Relaxed structures from a DFT study of Si substituting for Ti at the metastable form of the coincidence interface of C54 TiSi2(001) with N-terminated wurtzite AlN(000-1)

They can include metastable forms and reference structures, such as a clean host or a free molecule. Learned potentials proposed many of the starting structures, and made any amorphous part.

A slab (Al36N36Si55Ti26, net moment 5 μB), relaxed in r2SCAN with the first 30 atoms held:
153
Lattice="9.5153 0 0 4.7153 8.2648 0 0 0 36.88" pbc="T T F"
N 11.171 5.067 13.536
N 3.264 2.288 13.556
N 4.846 5.055 13.551
N 8.016 5.071 13.63
N 9.573 7.799 13.648
N 6.41 7.801 13.685
N 6.425 2.31 13.767
N 9.617 2.317 13.761
N 12.746 7.788 13.779
Al 3.284 0.491 14.213
Al 4.761 3.267 14.203
Al 11.278 3.281 14.186
Al 6.401 5.943 14.205
Al 12.765 5.861 14.19
Al 9.617 5.959 14.163
Al 6.406 0.45 14.312
Al 9.639 0.461 14.348
Al 8.016 3.275 14.295
Si 3.304 4.128 16.388
Si 3.281 1.24 16.669
Si 5.774 5.519 16.674
Si 10.285 5.495 16.679
Si 0.882 0.023 16.814
Si 5.889 0.046 16.786
Ti 5.778 2.685 16.751
Ti 10.445 2.698 16.806
Si 8.1 3.957 16.783
Ti 8.064 6.863 16.813
Ti 12.829 6.898 16.798
Si 8.169 1.311 16.921
N 3.279 0.467 6.529
N 8.024 3.222 6.501
N 12.767 5.977 6.546
N 6.453 0.467 6.555
N 9.625 0.472 6.556
N 4.849 3.221 6.576
N 11.194 3.221 6.564
N 6.425 5.976 6.56
N 9.597 5.973 6.577
Al 3.225 2.26 6.865
Al 6.496 2.332 6.88
Al 9.592 2.357 6.859
Al 7.98 5.006 6.865
Al 11.238 5.039 6.868
Al 4.816 5.105 6.871
Al 6.461 7.809 6.862
Al 9.531 7.845 6.881
Al 12.756 7.754 6.882
N 3.281 2.315 8.842
N 6.425 2.283 8.828
N 9.604 2.274 8.834
N 4.851 5.032 8.841
N 8.019 5.063 8.835
N 11.156 5.059 8.845
N 6.374 7.817 8.83
N 9.612 7.805 8.83
N 12.752 7.849 8.829
Al 3.274 0.463 9.231
Al 12.764 5.986 9.218
Al 6.458 0.47 9.345
Al 9.615 0.472 9.348
Al 4.858 3.212 9.316
Al 8.025 3.212 9.264
Al 11.183 3.213 9.251
Al 6.425 5.982 9.272
Al 9.59 5.979 9.311
N 3.276 0.451 11.196
N 4.869 3.21 11.234
N 11.181 3.212 11.205
N 6.431 5.987 11.212
N 9.585 5.987 11.224
N 12.77 5.998 11.188
N 6.461 0.472 11.289
N 9.614 0.469 11.295
N 8.021 3.212 11.253
Al 11.183 5.06 11.629
Al 3.262 2.289 11.653
Al 4.843 5.064 11.65
Al 8.007 5.061 11.694
Al 6.417 7.807 11.733
Al 9.57 7.812 11.714
Al 6.439 2.308 11.765
Al 9.615 2.31 11.755
Al 12.756 7.797 11.775
Si 4.468 3.386 18.815
Ti 11.667 4.774 18.779
Ti 4.539 0.637 18.873
Si 2.23 2.041 18.874
Si 6.927 2.027 18.921
Si 9.272 3.377 18.924
Ti 6.905 4.777 18.887
Si 4.563 6.165 18.871
Si 9.326 6.167 18.886
Si 6.841 7.52 18.904
Si 11.615 7.511 18.919
Ti 9.312 0.638 19.022
Ti 6.934 0.632 21.047
Ti 2.162 0.65 21.03
Si 4.574 2.06 21.004
Si 2.115 3.392 20.997
Si 6.879 3.38 21.038
Ti 4.533 4.761 21.01
Ti 9.281 4.785 21.037
Si 11.702 6.135 21.01
Si 6.934 6.17 21.037
Si 9.239 7.516 21.03
Si 9.32 2.06 21.075
Si 4.481 7.473 21.073
Si 5.689 1.322 23.14
Si 0.948 1.32 23.16
Ti 3.352 2.716 23.16
Ti 8.1 2.717 23.184
Si 5.754 4.11 23.152
Si 10.527 4.097 23.152
Si 3.306 5.43 23.154
Si 8.062 5.449 23.165
Ti 5.708 6.833 23.181
Ti 10.467 6.828 23.161
Si 8.106 8.235 23.151
Si 12.863 8.231 23.168
Si 0.99 0.002 25.285
Si 3.35 1.309 25.287
Si 8.073 1.308 25.322
Ti 5.729 2.709 25.274
Ti 10.486 2.7 25.28
Si 8.105 4.126 25.306
Si 5.709 5.427 25.311
Si 10.507 5.42 25.31
Ti 8.085 6.849 25.29
Ti 12.86 6.833 25.265
Si 10.448 8.247 25.268
Si 3.359 4.103 25.357
Si 11.656 7.663 27.332
Si 2.146 1.825 27.37
Si 6.825 1.877 27.395
Si 4.659 3.469 27.415
Si 9.319 3.453 27.36
Si 9.272 6.095 27.371
Si 4.658 6.217 27.414
Si 6.823 7.586 27.433
Ti 4.5 0.574 27.541
Ti 9.276 0.68 27.542
Ti 6.951 4.784 27.533
Ti 11.694 4.791 27.629
Si 7.997 2.622 29.231
Si 3.482 2.536 29.271
Si 12.882 7.037 29.335
Si 10.396 7.091 29.337
Si 10.497 2.485 29.418
Si 7.919 6.823 29.381
Ti 4.57 4.832 29.511
Ti 9.319 4.749 29.574
Si 11.726 4.802 30.255

A slab (Al36N36Si55Ti26, net moment 5 μB), relaxed in r2SCAN with the first 30 atoms held:
153
Lattice="9.5153 0 0 4.7153 8.2648 0 0 0 36.88" pbc="T T F"
N 11.171 5.067 13.536
N 3.264 2.288 13.556
N 4.846 5.055 13.551
N 8.016 5.071 13.63
N 9.573 7.799 13.648
N 6.41 7.801 13.685
N 6.425 2.31 13.767
N 9.617 2.317 13.761
N 12.746 7.788 13.779
Al 3.284 0.491 14.213
Al 4.761 3.267 14.203
Al 11.278 3.281 14.186
Al 6.401 5.943 14.205
Al 12.765 5.861 14.19
Al 9.617 5.959 14.163
Al 6.406 0.45 14.312
Al 9.639 0.461 14.348
Al 8.016 3.275 14.295
Si 3.304 4.128 16.388
Si 3.281 1.24 16.669
Si 5.774 5.519 16.674
Si 10.285 5.495 16.679
Si 0.882 0.023 16.814
Si 5.889 0.046 16.786
Ti 5.778 2.685 16.751
Ti 10.445 2.698 16.806
Si 8.1 3.957 16.783
Ti 8.064 6.863 16.813
Ti 12.829 6.898 16.798
Si 8.169 1.311 16.921
N 3.279 0.467 6.53
N 8.025 3.222 6.5
N 12.767 5.977 6.546
N 6.453 0.467 6.555
N 9.625 0.471 6.557
N 4.848 3.222 6.577
N 11.194 3.221 6.564
N 6.425 5.976 6.559
N 9.597 5.973 6.579
Al 3.226 2.26 6.866
Al 6.496 2.332 6.88
Al 9.591 2.356 6.86
Al 7.978 5.007 6.864
Al 11.238 5.04 6.869
Al 4.818 5.106 6.871
Al 6.461 7.808 6.862
Al 9.531 7.844 6.882
Al 12.757 7.755 6.883
N 3.281 2.315 8.842
N 6.425 2.283 8.829
N 9.605 2.274 8.834
N 4.851 5.032 8.842
N 8.02 5.062 8.836
N 11.156 5.059 8.846
N 6.374 7.818 8.831
N 9.612 7.805 8.831
N 12.752 7.849 8.829
Al 3.273 0.463 9.231
Al 12.764 5.985 9.218
Al 6.458 0.469 9.345
Al 9.616 0.472 9.348
Al 4.858 3.212 9.316
Al 8.025 3.212 9.264
Al 11.183 3.213 9.253
Al 6.425 5.982 9.27
Al 9.59 5.978 9.312
N 3.276 0.451 11.196
N 4.869 3.21 11.234
N 11.181 3.212 11.206
N 6.431 5.987 11.211
N 9.585 5.987 11.224
N 12.77 5.998 11.188
N 6.461 0.472 11.289
N 9.614 0.469 11.295
N 8.021 3.211 11.253
Al 11.184 5.06 11.629
Al 3.262 2.289 11.653
Al 4.843 5.064 11.65
Al 8.006 5.061 11.694
Al 6.417 7.807 11.733
Al 9.57 7.812 11.714
Al 6.439 2.308 11.765
Al 9.615 2.309 11.755
Al 12.756 7.797 11.775
Si 4.467 3.387 18.811
Ti 11.666 4.773 18.779
Ti 4.539 0.638 18.87
Si 2.229 2.04 18.874
Si 6.927 2.028 18.919
Si 9.27 3.379 18.927
Ti 6.904 4.778 18.887
Si 4.564 6.165 18.869
Si 9.325 6.165 18.887
Si 6.841 7.52 18.906
Si 11.614 7.512 18.916
Ti 9.311 0.638 19.023
Ti 6.937 0.631 21.043
Ti 2.16 0.652 21.033
Si 4.571 2.06 20.997
Si 2.114 3.394 21
Si 6.883 3.38 21.035
Ti 4.533 4.762 21.005
Ti 9.281 4.787 21.045
Si 11.701 6.135 21.003
Si 6.935 6.17 21.041
Si 9.238 7.523 21.027
Si 9.322 2.061 21.08
Si 4.481 7.473 21.075
Si 5.689 1.33 23.115
Si 5.755 4.112 23.14
Si 3.304 5.447 23.145
Ti 10.467 6.824 23.145
Si 8.102 8.228 23.148
Si 0.937 1.314 23.168
Ti 3.348 2.717 23.157
Ti 8.1 2.723 23.19
Si 10.525 4.087 23.162
Si 8.054 5.446 23.176
Ti 5.709 6.834 23.186
Si 12.873 8.237 23.174
Si 10.451 8.259 25.214
Si 3.323 1.31 25.274
Si 8.061 1.333 25.334
Ti 5.721 2.713 25.253
Ti 10.482 2.689 25.309
Si 3.351 4.13 25.309
Si 5.727 5.4 25.311
Si 10.472 5.445 25.313
Ti 12.855 6.835 25.293
Ti 8.081 6.85 25.304
Si 5.704 8.242 25.301
Si 8.111 4.121 25.362
Si 4.473 3.284 27.323
Si 11.581 7.7 27.302
Ti 4.5 0.572 27.416
Si 6.815 1.98 27.42
Si 9.381 3.48 27.392
Si 9.363 6.167 27.44
Si 4.723 6.286 27.388
Si 6.825 7.568 27.447
Ti 9.291 0.71 27.496
Si 2.17 1.824 27.483
Ti 6.924 4.798 27.634
Ti 11.707 4.884 27.56
Si 8.151 2.593 29.216
Si 12.96 7.175 29.219
Si 4.515 4.628 29.282
Si 4.002 2.063 29.404
Si 8.007 6.774 29.369
Si 1.683 2.921 29.518
Ti 10.465 7.354 29.502
Ti 9.452 4.733 29.604
Si 11.882 5.289 30.255

A slab (Al36N36Si55Ti26, net moment 5 μB), relaxed in r2SCAN with the first 30 atoms held:
153
Lattice="9.5153 0 0 4.7153 8.2648 0 0 0 36.88" pbc="T T F"
N 11.171 5.067 13.536
N 3.264 2.288 13.556
N 4.846 5.055 13.551
N 8.016 5.071 13.63
N 9.573 7.799 13.648
N 6.41 7.801 13.685
N 6.425 2.31 13.767
N 9.617 2.317 13.761
N 12.746 7.788 13.779
Al 3.284 0.491 14.213
Al 4.761 3.267 14.203
Al 11.278 3.281 14.186
Al 6.401 5.943 14.205
Al 12.765 5.861 14.19
Al 9.617 5.959 14.163
Al 6.406 0.45 14.312
Al 9.639 0.461 14.348
Al 8.016 3.275 14.295
Si 3.304 4.128 16.388
Si 3.281 1.24 16.669
Si 5.774 5.519 16.674
Si 10.285 5.495 16.679
Si 0.882 0.023 16.814
Si 5.889 0.046 16.786
Ti 5.778 2.685 16.751
Ti 10.445 2.698 16.806
Si 8.1 3.957 16.783
Ti 8.064 6.863 16.813
Ti 12.829 6.898 16.798
Si 8.169 1.311 16.921
N 3.279 0.467 6.529
N 8.025 3.222 6.5
N 12.767 5.977 6.546
N 6.453 0.467 6.555
N 9.625 0.471 6.556
N 4.849 3.221 6.576
N 11.194 3.221 6.565
N 6.425 5.976 6.56
N 9.597 5.973 6.578
Al 3.225 2.26 6.865
Al 6.496 2.332 6.88
Al 9.592 2.357 6.859
Al 7.979 5.006 6.864
Al 11.238 5.039 6.869
Al 4.817 5.105 6.871
Al 6.461 7.809 6.862
Al 9.531 7.844 6.882
Al 12.756 7.755 6.883
N 3.282 2.315 8.842
N 6.425 2.283 8.828
N 9.604 2.273 8.834
N 4.851 5.032 8.842
N 8.019 5.063 8.835
N 11.156 5.06 8.846
N 6.374 7.817 8.831
N 9.612 7.805 8.83
N 12.752 7.849 8.829
Al 3.274 0.463 9.231
Al 12.764 5.986 9.218
Al 6.458 0.47 9.345
Al 9.615 0.472 9.348
Al 4.858 3.212 9.316
Al 8.025 3.212 9.264
Al 11.183 3.213 9.251
Al 6.425 5.982 9.272
Al 9.59 5.978 9.312
N 3.276 0.451 11.196
N 4.869 3.21 11.234
N 11.181 3.212 11.205
N 6.431 5.987 11.212
N 9.585 5.987 11.224
N 12.771 5.998 11.188
N 6.461 0.472 11.289
N 9.614 0.469 11.295
N 8.021 3.211 11.253
Al 11.184 5.06 11.629
Al 3.262 2.289 11.653
Al 4.843 5.064 11.65
Al 8.007 5.061 11.694
Al 6.417 7.807 11.733
Al 9.57 7.812 11.714
Al 6.439 2.308 11.765
Al 9.615 2.31 11.755
Al 12.756 7.797 11.775
Si 4.468 3.387 18.814
Ti 11.666 4.773 18.78
Ti 4.54 0.639 18.872
Si 2.231 2.043 18.875
Si 6.928 2.03 18.919
Si 9.269 3.379 18.926
Ti 6.905 4.779 18.886
Si 4.562 6.164 18.87
Si 9.327 6.169 18.887
Si 6.842 7.519 18.904
Si 11.615 7.512 18.917
Ti 9.311 0.638 19.023
Ti 6.934 0.633 21.041
Ti 2.162 0.651 21.033
Si 4.57 2.06 21.004
Si 2.113 3.393 21.003
Si 6.879 3.383 21.036
Ti 4.533 4.762 21.01
Ti 9.281 4.786 21.044
Si 11.7 6.135 21.005
Si 6.938 6.167 21.041
Si 9.233 7.525 21.028
Si 9.324 2.057 21.077
Si 4.488 7.472 21.07
Si 5.696 1.334 23.129
Ti 10.459 6.827 23.145
Si 0.951 1.313 23.17
Ti 3.346 2.716 23.167
Ti 8.104 2.722 23.177
Si 5.753 4.106 23.151
Si 10.521 4.097 23.162
Si 3.304 5.441 23.15
Si 8.057 5.434 23.178
Ti 5.711 6.826 23.182
Si 8.099 8.239 23.156
Si 12.864 8.222 23.161
Si 10.434 8.255 25.235
Si 3.314 1.31 25.316
Si 8.093 1.304 25.271
Ti 5.711 2.713 25.261
Ti 10.495 2.69 25.3
Si 3.368 4.135 25.333
Si 5.715 5.403 25.326
Si 10.483 5.442 25.295
Ti 12.877 6.831 25.283
Ti 8.076 6.852 25.283
Si 5.721 8.249 25.287
Si 8.123 4.087 25.36
Si 6.845 1.897 27.338
Si 11.614 7.682 27.282
Si 4.418 3.291 27.434
Si 9.433 3.39 27.429
Si 9.187 6.045 27.359
Ti 4.555 0.595 27.515
Ti 9.231 0.62 27.477
Si 2.161 1.883 27.515
Si 4.744 6.178 27.453
Si 6.84 7.593 27.458
Ti 6.903 4.675 27.577
Ti 11.702 4.972 27.568
Si 8.12 2.502 29.234
Si 10.325 7.109 29.263
Si 12.895 7.071 29.256
Si 5.608 2.494 29.405
Si 7.869 6.725 29.424
Si 2.137 3.192 29.534
Ti 4.374 4.72 29.546
Ti 9.343 4.697 29.566
Si 11.603 5.333 30.438

A slab (Al36N36Si55Ti26, net moment 5 μB), relaxed in r2SCAN with the first 30 atoms held:
153
Lattice="9.5153 0 0 4.7153 8.2648 0 0 0 36.88" pbc="T T F"
N 11.171 5.067 13.536
N 3.264 2.288 13.556
N 4.846 5.055 13.551
N 8.016 5.071 13.63
N 9.573 7.799 13.648
N 6.41 7.801 13.685
N 6.425 2.31 13.767
N 9.617 2.317 13.761
N 12.746 7.788 13.779
Al 3.284 0.491 14.213
Al 4.761 3.267 14.203
Al 11.278 3.281 14.186
Al 6.401 5.943 14.205
Al 12.765 5.861 14.19
Al 9.617 5.959 14.163
Al 6.406 0.45 14.312
Al 9.639 0.461 14.348
Al 8.016 3.275 14.295
Si 3.304 4.128 16.388
Si 3.281 1.24 16.669
Si 5.774 5.519 16.674
Si 10.285 5.495 16.679
Si 0.882 0.023 16.814
Si 5.889 0.046 16.786
Ti 5.778 2.685 16.751
Ti 10.445 2.698 16.806
Si 8.1 3.957 16.783
Ti 8.064 6.863 16.813
Ti 12.829 6.898 16.798
Si 8.169 1.311 16.921
N 3.279 0.467 6.529
N 8.025 3.222 6.5
N 12.767 5.977 6.545
N 6.453 0.467 6.555
N 9.625 0.472 6.556
N 4.849 3.221 6.576
N 11.194 3.221 6.566
N 6.425 5.976 6.56
N 9.597 5.973 6.577
Al 3.225 2.26 6.865
Al 6.496 2.332 6.88
Al 9.592 2.357 6.859
Al 7.98 5.006 6.864
Al 11.238 5.039 6.868
Al 4.816 5.105 6.871
Al 6.461 7.809 6.862
Al 9.531 7.844 6.882
Al 12.756 7.754 6.882
N 3.282 2.315 8.842
N 6.425 2.283 8.828
N 9.604 2.273 8.834
N 4.851 5.032 8.841
N 8.019 5.063 8.835
N 11.156 5.06 8.846
N 6.374 7.817 8.83
N 9.612 7.805 8.83
N 12.752 7.849 8.829
Al 3.274 0.463 9.231
Al 11.183 3.213 9.249
Al 12.764 5.986 9.218
Al 6.458 0.469 9.345
Al 9.615 0.472 9.348
Al 4.858 3.211 9.316
Al 8.025 3.212 9.264
Al 6.425 5.982 9.273
Al 9.59 5.978 9.312
N 3.276 0.451 11.196
N 4.869 3.21 11.234
N 11.181 3.212 11.205
N 6.431 5.987 11.212
N 9.585 5.987 11.224
N 12.771 5.998 11.188
N 6.461 0.471 11.289
N 9.614 0.469 11.295
N 8.021 3.211 11.253
Al 11.184 5.06 11.629
Al 3.262 2.289 11.652
Al 4.843 5.064 11.651
Al 8.007 5.061 11.694
Al 6.417 7.807 11.734
Al 9.57 7.812 11.714
Al 6.439 2.308 11.765
Al 9.616 2.31 11.755
Al 12.756 7.797 11.775
Si 4.471 3.388 18.815
Ti 11.666 4.775 18.784
Ti 4.54 0.641 18.873
Si 2.23 2.042 18.873
Si 6.929 2.026 18.921
Si 9.271 3.374 18.923
Ti 6.907 4.779 18.885
Si 4.564 6.166 18.871
Si 9.326 6.173 18.885
Si 6.841 7.522 18.903
Si 11.615 7.514 18.921
Ti 9.312 0.636 19.02
Ti 2.164 0.652 21.03
Si 4.575 2.06 21.011
Si 2.116 3.393 21.004
Si 6.883 3.386 21.031
Ti 4.53 4.764 21.011
Ti 9.281 4.787 21.031
Si 11.702 6.135 21.014
Si 6.933 6.171 21.035
Si 9.236 7.527 21.031
Ti 6.936 0.633 21.053
Si 9.33 2.054 21.072
Si 4.483 7.474 21.075
Si 5.693 1.326 23.146
Si 5.752 4.105 23.142
Si 10.523 4.105 23.146
Si 0.948 1.306 23.162
Ti 3.345 2.722 23.171
Ti 8.105 2.712 23.165
Si 3.308 5.442 23.176
Si 8.059 5.451 23.154
Ti 5.714 6.838 23.184
Ti 10.468 6.833 23.152
Si 8.106 8.245 23.151
Si 12.874 8.223 23.184
Si 3.325 1.317 25.304
Si 8.086 1.33 25.317
Ti 5.729 2.717 25.273
Ti 10.494 2.697 25.268
Si 8.149 4.108 25.291
Si 5.707 5.421 25.281
Si 10.455 5.44 25.317
Ti 12.84 6.837 25.328
Ti 8.077 6.859 25.283
Si 5.706 8.241 25.322
Si 10.466 8.239 25.268
Si 3.358 4.107 25.363
Si 6.839 1.907 27.383
Si 9.394 3.476 27.353
Ti 6.905 4.693 27.449
Si 9.24 6.079 27.435
Si 4.702 6.163 27.398
Si 11.534 7.629 27.416
Ti 4.516 0.541 27.456
Ti 9.252 0.677 27.528
Si 2.148 1.908 27.455
Si 4.519 3.263 27.472
Si 6.84 7.57 27.476
Ti 11.707 4.887 27.604
Si 8.184 2.675 29.193
Si 12.951 7.007 29.284
Si 7.803 6.229 29.374
Si 2.589 3.047 29.537
Ti 4.846 4.686 29.5
Si 4.86 2.063 29.584
Si 10.006 4.343 29.627
Ti 10.293 6.938 29.567
Si 12.053 5.28 30.546

A slab (Al36N36Si55Ti26, net moment 5 μB), relaxed in r2SCAN with the first 30 atoms held:
153
Lattice="9.5153 0 0 4.7153 8.2648 0 0 0 36.88" pbc="T T F"
N 11.171 5.067 13.536
N 3.264 2.288 13.556
N 4.846 5.055 13.551
N 8.016 5.071 13.63
N 9.573 7.799 13.648
N 6.41 7.801 13.685
N 6.425 2.31 13.767
N 9.617 2.317 13.761
N 12.746 7.788 13.779
Al 3.284 0.491 14.213
Al 4.761 3.267 14.203
Al 11.278 3.281 14.186
Al 6.401 5.943 14.205
Al 12.765 5.861 14.19
Al 9.617 5.959 14.163
Al 6.406 0.45 14.312
Al 9.639 0.461 14.348
Al 8.016 3.275 14.295
Si 3.304 4.128 16.388
Si 3.281 1.24 16.669
Si 5.774 5.519 16.674
Si 10.285 5.495 16.679
Si 0.882 0.023 16.814
Si 5.889 0.046 16.786
Ti 5.778 2.685 16.751
Ti 10.445 2.698 16.806
Si 8.1 3.957 16.783
Ti 8.064 6.863 16.813
Ti 12.829 6.898 16.798
Si 8.169 1.311 16.921
N 3.279 0.467 6.529
N 8.025 3.222 6.5
N 12.767 5.977 6.546
N 6.453 0.467 6.555
N 9.625 0.472 6.556
N 4.849 3.221 6.576
N 11.194 3.221 6.565
N 6.425 5.976 6.559
N 9.597 5.973 6.577
Al 3.225 2.26 6.865
Al 6.496 2.332 6.88
Al 9.592 2.357 6.859
Al 7.98 5.006 6.864
Al 11.238 5.039 6.869
Al 4.816 5.105 6.871
Al 6.461 7.809 6.862
Al 9.531 7.844 6.881
Al 12.756 7.755 6.882
N 3.282 2.315 8.842
N 6.425 2.283 8.828
N 9.604 2.274 8.834
N 4.851 5.032 8.841
N 8.019 5.063 8.835
N 11.156 5.06 8.845
N 6.374 7.817 8.83
N 9.612 7.805 8.83
N 12.752 7.849 8.829
Al 3.274 0.463 9.231
Al 12.764 5.986 9.218
Al 6.458 0.47 9.345
Al 9.615 0.472 9.348
Al 4.858 3.212 9.316
Al 8.025 3.212 9.264
Al 11.183 3.213 9.25
Al 6.425 5.982 9.273
Al 9.59 5.978 9.311
N 3.276 0.451 11.196
N 4.869 3.21 11.234
N 11.181 3.212 11.205
N 6.431 5.987 11.212
N 9.585 5.987 11.223
N 12.771 5.998 11.188
N 6.461 0.472 11.289
N 9.614 0.469 11.295
N 8.021 3.211 11.253
Al 11.183 5.06 11.629
Al 3.262 2.289 11.653
Al 4.843 5.064 11.65
Al 8.007 5.061 11.694
Al 6.417 7.807 11.734
Al 9.57 7.811 11.714
Al 6.439 2.308 11.765
Al 9.615 2.31 11.755
Al 12.756 7.797 11.775
Si 4.471 3.39 18.814
Ti 11.668 4.774 18.779
Ti 4.54 0.639 18.87
Si 2.228 2.04 18.875
Si 6.929 2.03 18.92
Si 9.27 3.379 18.927
Ti 6.905 4.78 18.887
Si 4.566 6.166 18.873
Si 9.327 6.169 18.888
Si 6.839 7.518 18.909
Si 11.615 7.511 18.918
Ti 9.311 0.637 19.022
Ti 6.937 0.632 21.044
Ti 2.162 0.653 21.038
Si 4.572 2.059 20.997
Si 2.112 3.396 20.998
Si 6.878 3.385 21.036
Ti 4.533 4.761 21.015
Ti 9.28 4.788 21.047
Si 11.706 6.132 21.006
Si 6.935 6.169 21.045
Si 9.231 7.529 21.027
Si 9.324 2.057 21.076
Si 4.484 7.475 21.079
Si 5.689 1.329 23.124
Ti 10.46 6.821 23.133
Si 0.943 1.319 23.17
Ti 3.347 2.719 23.152
Ti 8.101 2.719 23.177
Si 5.758 4.109 23.154
Si 10.522 4.092 23.162
Si 3.31 5.441 23.165
Si 8.059 5.436 23.187
Ti 5.71 6.831 23.193
Si 8.097 8.228 23.162
Si 12.86 8.227 23.176
Si 10.475 8.245 25.208
Si 0.984 0 25.296
Si 3.308 1.328 25.282
Si 8.064 1.324 25.312
Ti 5.713 2.701 25.268
Ti 10.488 2.7 25.305
Si 3.366 4.11 25.332
Si 5.72 5.413 25.327
Si 10.482 5.435 25.287
Ti 8.085 6.841 25.304
Ti 12.868 6.84 25.3
Si 8.128 4.092 25.354
Ti 4.488 0.572 27.376
Si 6.807 1.885 27.381
Si 4.591 3.404 27.415
Si 9.392 3.425 27.415
Si 9.393 6.141 27.437
Si 11.476 7.624 27.36
Ti 9.23 0.633 27.468
Si 2.186 1.898 27.513
Ti 6.954 4.779 27.539
Ti 11.724 4.89 27.538
Si 4.759 6.205 27.47
Si 6.808 7.611 27.475
Si 8.042 2.572 29.189
Si 12.84 7.083 29.192
Si 4.119 2.139 29.422
Si 8.178 6.958 29.359
Ti 4.362 4.727 29.519
Si 1.957 3.221 29.6
Ti 9.303 4.693 29.572
Si 5.324 0.155 29.854
Si 11.561 5.441 30.312
